Relaxed structures: Fm-3m Co(111) on I-42d CuBS2(103)

8 cells of Co(111) on 1 of CuBS2(103), with [10-1] along [010]; the film is strained by +1.6% and +0.4% in the plane and −1.1% along its normal. The learned potential PET-MAD placed the film on the substrate, for up to three pairs of terminations. DFT then relaxed up to 6 Å on each side of the interface, with the rest of the substrate held and the rest of the film rigid, and the same atoms of each slab alone.

The slab of I-42d CuBS2(103) alone (14 B, 14 Cu and 28 S atoms), relaxed in r2SCAN+rVV10:
56
Lattice="4.9743 0 0 -2.4872 8.7166 0 0 0 32" pbc="T T F"
S 1.217 3.011 7.11
S 0.95 0.048 7.913
B 0.415 1.846 8.121
Cu 2.372 3.895 8.836
S -1.256 5.816 8.822
B 2.723 7.382 8.94
S 4.021 2.274 9.354
Cu 2.428 0.672 9.597
S 1.145 7.501 9.832
B -0.013 5.953 10.305
S 1.003 4.37 10.604
B -0.03 2.75 10.967
S 1.23 1.325 11.4
Cu 2.493 8.133 11.531
S -0.981 6.484 11.912
Cu 2.47 4.859 12.232
S 3.721 2.995 12.432
B 2.487 1.566 12.868
S 0.981 8.635 13.19
B 0 6.988 13.511
S 1.244 5.566 13.968
Cu 0 3.695 14.154
S 1.507 2.048 14.475
Cu 0 0.401 14.797
S -1.244 7.245 14.982
B 2.487 5.824 15.44
S 3.468 4.177 15.761
B 2.487 2.53 16.082
S 3.731 1.108 16.54
Cu 0 7.953 16.725
S 1.507 6.306 17.047
Cu 0 4.659 17.368
S 1.244 2.787 17.554
B 0 1.365 18.011
S -1.506 8.435 18.332
B 2.487 6.788 18.654
S -1.244 5.366 19.111
Cu 2.487 3.494 19.297
S 3.997 1.859 19.623
Cu 2.498 0.206 19.93
S 1.247 7.048 20.138
B -0.008 5.61 20.562
S 1.003 3.99 20.922
B -0.002 2.35 21.242
S 1.26 0.923 21.664
Cu 2.511 7.763 21.903
S -0.961 6.095 22.195
S 3.742 2.613 22.736
Cu 2.382 4.479 22.7
B 2.448 1.19 23.186
B 0.385 6.458 23.444
S 0.991 8.208 23.519
Cu 0.419 3.218 24.159
S 1.175 5.282 24.513
Cu 0.119 0.299 24.64
S 1.785 1.605 24.902

The strained slab of Fm-3m Co(111) alone (48 Co atoms), relaxed in r2SCAN+rVV10:
48
Lattice="4.9743 0 0 -2.4872 8.7166 0 0 0 23.04" pbc="T T F"
Co -0.017 2.021 6.556
Co 2.471 2.021 6.556
Co 1.227 4.2 6.556
Co 3.714 4.2 6.556
Co -0.017 6.379 6.556
Co 2.471 6.379 6.556
Co -1.26 8.558 6.556
Co 1.227 8.558 6.556
Co -0.019 0.576 8.484
Co 2.469 0.576 8.484
Co 1.225 2.755 8.484
Co 3.712 2.755 8.484
Co -0.019 4.934 8.484
Co 2.469 4.934 8.484
Co -1.262 7.113 8.484
Co 1.225 7.113 8.484
Co 1.227 1.303 10.513
Co 3.714 1.303 10.513
Co -0.017 3.482 10.513
Co 2.471 3.482 10.513
Co -1.26 5.661 10.513
Co 1.227 5.661 10.513
Co -0.017 7.84 10.513
Co 2.471 7.84 10.513
Co -0.017 2.031 12.52
Co 2.47 2.031 12.52
Co 1.227 4.21 12.52
Co 3.714 4.21 12.52
Co -0.017 6.389 12.52
Co 2.47 6.389 12.52
Co -1.26 8.568 12.52
Co 1.227 8.568 12.52
Co -0.017 0.578 14.519
Co 2.47 0.578 14.519
Co 1.227 2.757 14.519
Co 3.714 2.757 14.519
Co -0.017 4.936 14.519
Co 2.47 4.936 14.519
Co -1.26 7.115 14.519
Co 1.227 7.115 14.519
Co 1.227 1.304 16.518
Co 3.714 1.304 16.518
Co -0.017 3.483 16.518
Co 2.471 3.483 16.518
Co -1.26 5.663 16.518
Co 1.227 5.663 16.518
Co -0.017 7.842 16.518
Co 2.47 7.842 16.518

The interface (14 B, 48 Co, 14 Cu and 28 S atoms), relaxed in r2SCAN+rVV10:
104
Lattice="4.9743 0 0 -2.4872 8.7166 0 0 0 43.2" pbc="T T F"
S 4.238 2.292 7.313
Cu 2.61 3.634 7.556
S 1.152 7.346 7.695
Cu 2.886 0.681 8.07
S 0.986 4.412 8.691
B 0.377 6.157 8.752
B -0.042 2.713 9.019
S 1.232 1.282 9.48
Cu 2.366 8.104 9.511
S -0.96 6.516 10.02
Cu 2.5 4.856 10.312
S 3.738 2.974 10.538
B 2.47 1.548 10.964
S 0.994 8.628 11.285
B -0.002 7.001 11.645
S 1.248 5.566 12.076
Cu 0.002 3.692 12.271
S 1.507 2.048 12.585
Cu 0 0.401 12.906
S -1.244 7.245 13.092
B 2.487 5.824 13.549
S 3.468 4.177 13.871
B 2.487 2.53 14.192
S 3.731 1.108 14.649
Cu 0 7.953 14.835
S 1.507 6.306 15.156
Cu 0 4.659 15.478
S 1.244 2.787 15.663
B 0 1.365 16.121
S -1.506 8.435 16.442
B 2.487 6.788 16.764
S -1.244 5.366 17.221
Cu 2.487 3.494 17.406
S 3.994 1.847 17.728
Cu 2.487 0.2 18.049
S 1.244 7.045 18.235
B 0 5.623 18.692
S 0.981 3.976 19.014
B -0.011 2.346 19.324
S 1.234 0.932 19.743
Cu 2.559 7.743 19.94
S -0.988 6.068 20.317
Cu 2.46 4.454 20.641
S 3.72 2.59 20.804
B 2.47 1.157 21.208
S 0.92 8.207 21.405
B 0.012 6.561 21.93
S 1.28 5.199 22.399
Cu 0.023 3.344 22.504
S 1.483 1.667 22.802
Cu -2.364 8.639 22.75
S -1.24 6.872 23.419
B 2.487 5.511 23.913
S 3.673 3.96 24.213
S 3.594 0.031 24.43
B 2.307 1.42 24.467
Co 3.475 2.486 25.874
Co 2.241 4.756 25.9
Co -1.403 6.877 25.895
Co 1.068 6.862 25.861
Co 1.062 2.497 25.976
Co -0.143 4.682 25.982
Co 4.839 0.413 26.116
Co 2.22 0.335 26.153
Co 1.067 3.989 27.942
Co 3.542 3.979 27.897
Co -0.186 6.17 27.889
Co 2.3 6.159 27.884
Co -0.186 1.836 27.979
Co 2.299 1.829 27.967
Co -1.437 8.275 28.01
Co 1.074 8.313 27.984
Co -1.43 5.428 29.93
Co 1.058 5.438 29.937
Co 1.057 1.068 29.969
Co 3.544 1.068 29.967
Co -0.187 3.26 29.962
Co 2.3 3.258 29.963
Co -0.18 7.599 29.979
Co 2.296 7.593 29.982
Co 2.306 0.338 31.966
Co 4.793 0.338 31.966
Co 1.062 2.517 31.966
Co 3.549 2.517 31.966
Co -0.181 4.696 31.966
Co 2.306 4.696 31.966
Co -1.425 6.875 31.966
Co 1.062 6.875 31.966
Co -0.181 1.79 33.966
Co 2.306 1.79 33.966
Co 1.062 3.97 33.966
Co 3.549 3.97 33.966
Co -0.181 6.149 33.966
Co 2.306 6.149 33.966
Co -1.425 8.328 33.966
Co 1.062 8.328 33.966
Co 1.062 1.064 35.965
Co 3.549 1.064 35.965
Co -0.181 3.243 35.965
Co 2.306 3.243 35.965
Co -1.425 5.422 35.965
Co 1.062 5.422 35.965
Co -0.181 7.601 35.965
Co 2.306 7.601 35.965

The slab of I-42d CuBS2(103) alone (14 B, 14 Cu and 28 S atoms), relaxed in r2SCAN+rVV10:
56
Lattice="4.9743 0 0 -2.4872 8.7166 0 0 0 32" pbc="T T F"
S 4.238 2.292 7.117
Cu 2.61 3.634 7.36
S 1.152 7.346 7.5
Cu 2.886 0.681 7.875
S 0.986 4.412 8.496
B 0.377 6.157 8.557
B -0.042 2.713 8.823
S 1.232 1.282 9.284
Cu 2.366 8.104 9.316
S -0.96 6.516 9.824
Cu 2.5 4.856 10.116
S 3.738 2.974 10.343
B 2.47 1.548 10.768
S 0.994 8.628 11.089
B -0.002 7.001 11.449
S 1.248 5.566 11.88
Cu 0.002 3.692 12.075
S 1.507 2.048 12.389
Cu 0 0.401 12.71
S -1.244 7.245 12.896
B 2.487 5.824 13.353
S 3.468 4.177 13.675
B 2.487 2.53 13.996
S 3.731 1.108 14.454
Cu 0 7.953 14.639
S 1.507 6.306 14.96
Cu 0 4.659 15.282
S 1.244 2.787 15.467
B 0 1.365 15.925
S -1.506 8.435 16.246
B 2.487 6.788 16.568
S -1.244 5.366 17.025
Cu 2.487 3.494 17.211
S 3.994 1.847 17.532
Cu 2.487 0.2 17.854
S 1.244 7.045 18.039
B 0 5.623 18.496
S 0.981 3.976 18.818
B -0.004 2.326 19.146
S 1.23 0.891 19.571
Cu 2.468 7.751 19.783
S -0.987 6.117 20.097
Cu 2.471 4.467 20.482
S 3.717 2.57 20.62
B 2.45 1.138 21.046
S 1 8.241 21.407
B -0.016 6.654 21.7
S 1.148 5.108 22.17
Cu -0.07 3.231 22.443
S 1.526 1.618 22.659
B 2.729 5.216 23.069
S -1.248 6.78 23.186
Cu 2.414 8.668 23.171
B 2.92 2.039 23.881
S 3.426 3.847 24.105
S 3.75 0.886 24.885
